Relaxed surfaces of MgCdSb2 (P212121)

Miller indices refer to the conventional cell with roughly a = 6.5 Å, b = 8.3 Å, c = 8.6 Å. A slab's termination, or an adsorbate's site, needn't be the most stable one. Unless it was free, the lattice is the bulk crystal's, which may come from another functional.

A (001) slab (8 Cd, 8 Mg and 16 Sb atoms), relaxed in r2SCAN:
32
Lattice="6.391 0 0 0 8.4102 0 0 0 29.6989" pbc="T T F"
Sb 4.093 3.703 7.296
Sb 5.528 7.986 7.364
Cd 6.269 5.414 7.898
Mg 3.304 1.216 8.036
Sb 2.3 4.746 9.233
Sb 0.898 0.609 9.335
Mg 5.918 3.042 9.576
Cd 3.696 7.157 9.554
Cd 2.909 3.117 11.498
Mg 0.28 7.373 11.534
Sb 4.125 0.561 11.813
Sb 5.421 4.824 11.785
Sb 0.895 3.61 13.544
Sb 2.269 7.767 13.586
Cd 6.166 1.026 13.853
Mg 3.417 5.169 13.855
Mg 2.974 0.964 15.844
Cd 0.225 5.232 15.846
Sb 4.122 3.562 16.113
Sb 5.496 7.815 16.155
Sb 0.97 0.619 17.913
Sb 2.266 4.766 17.885
Mg 6.111 3.168 18.165
Cd 3.482 7.322 18.201
Cd 2.695 2.952 20.145
Mg 0.473 7.247 20.123
Sb 5.493 4.814 20.364
Sb 4.091 0.541 20.466
Mg 3.087 5.421 21.663
Cd 0.122 1.209 21.801
Sb 0.863 3.781 22.335
Sb 2.298 7.908 22.402

A (010) slab (8 Cd, 8 Mg and 16 Sb atoms), relaxed in r2SCAN:
32
Lattice="6.391 0 0 0 8.635 0 0 0 29.0676" pbc="T T F"
Sb 2.146 3.542 7.241
Sb 5.461 0.847 7.256
Mg 0.368 5.578 8.011
Cd 3.617 7.527 8.061
Sb 4.056 4.897 8.889
Sb 0.93 8.116 8.969
Mg 3.195 1.631 9.099
Cd 6.375 2.812 9.167
Cd 2.895 5.469 11.425
Mg 6.085 7.513 11.47
Sb 4.076 0.943 11.771
Sb 0.845 3.422 11.84
Sb 5.392 5.209 13.029
Sb 2.223 7.81 12.972
Mg 3.347 3.147 13.442
Cd 0.116 1.188 13.511
Mg 0.152 5.488 15.626
Cd 3.312 7.447 15.557
Sb 2.196 3.426 16.038
Sb 5.419 0.825 16.096
Sb 4.041 5.213 17.228
Sb 0.881 7.692 17.296
Mg 2.889 1.122 17.597
Cd 6.091 3.166 17.642
Cd 3.179 5.823 19.901
Mg 6.39 7.004 19.969
Sb 4.125 0.519 20.099
Sb 0.861 3.738 20.179
Cd 0.421 1.108 21.007
Mg 3.563 3.057 21.056
Sb 5.342 5.093 21.826
Sb 2.266 7.788 21.812

A (100) slab (8 Cd, 8 Mg and 16 Sb atoms), relaxed in r2SCAN:
32
Lattice="8.4102 0 0 0 8.635 0 0 0 25.8372" pbc="T T F"
Sb 4.765 0.892 6.903
Sb 7.726 5.267 6.869
Cd 3.053 2.715 8.103
Mg 1.014 6.949 8.227
Cd 6.94 1.435 8.572
Mg 5.612 5.715 8.652
Sb 0.486 3.591 8.869
Sb 3.633 7.817 8.918
Sb 4.816 3.491 10.367
Sb 7.796 7.882 10.394
Mg 3.25 1.149 11.078
Cd 0.993 5.473 11.112
Mg 7.425 3.132 11.535
Cd 5.225 7.458 11.53
Sb 0.67 0.924 12.294
Sb 3.588 5.212 12.261
Sb 7.74 5.241 13.543
Sb 4.822 0.895 13.576
Cd 3.185 3.141 14.308
Mg 0.985 7.449 14.302
Cd 7.417 1.155 14.725
Mg 5.16 5.467 14.759
Sb 0.615 3.564 15.443
Sb 3.594 7.809 15.47
Sb 4.778 3.5 16.919
Sb 7.925 7.909 16.968
Mg 2.798 1.397 17.185
Cd 1.47 5.753 17.265
Mg 7.396 2.632 17.61
Cd 5.357 7.032 17.734
Sb 3.646 5.21 18.935
Sb 0.684 0.95 18.968

A (102) slab (12 Cd, 12 Mg and 24 Sb atoms), relaxed in r2SCAN:
48
Lattice="8.4102 0 0 0 15.4253 0 0 0 23.7598" pbc="T T F"
Sb 3.699 12.358 7.213
Sb 0.411 4.654 7.287
Mg 1.233 2.034 7.721
Cd 2.928 9.711 7.841
Cd 1.224 13.367 7.929
Sb 3.778 1.111 8.129
Mg 2.872 5.547 8.242
Sb 0.34 8.896 8.229
Sb 4.796 7.634 8.612
Sb 7.784 15.421 8.638
Sb 4.812 3.544 8.923
Mg 7.4 6.443 8.929
Sb 7.684 11.359 8.896
Cd 5.202 14.122 8.9
Cd 7.551 3.079 9.423
Mg 4.997 10.835 9.469
Mg 1.237 11.882 10.845
Mg 3.309 0.466 10.904
Cd 1.127 8.141 10.915
Sb 0.664 14.816 11.105
Cd 3.167 4.088 11.236
Sb 3.721 7.027 11.17
Sb 7.793 5.931 11.829
Sb 4.799 13.557 11.843
Sb 0.594 3.361 11.916
Sb 3.588 10.987 11.931
Cd 7.373 12.831 12.524
Sb 7.926 9.891 12.59
Sb 4.869 2.102 12.654
Cd 5.332 8.778 12.844
Mg 7.514 1.027 12.856
Mg 5.442 5.037 12.915
Mg 0.792 6.083 14.291
Cd 3.346 13.839 14.337
Mg 3.195 10.475 14.831
Sb 0.607 13.374 14.837
Cd 0.997 2.797 14.859
Sb 3.479 5.559 14.864
Sb 3.579 1.497 15.122
Sb 0.591 9.285 15.148
Sb 4.545 8.022 15.531
Mg 7.077 11.372 15.518
Sb 7.983 0.382 15.631
Cd 5.429 3.552 15.831
Cd 7.133 7.208 15.919
Mg 5.439 14.884 16.039
Sb 7.904 4.56 16.547
Sb 4.616 12.264 16.472
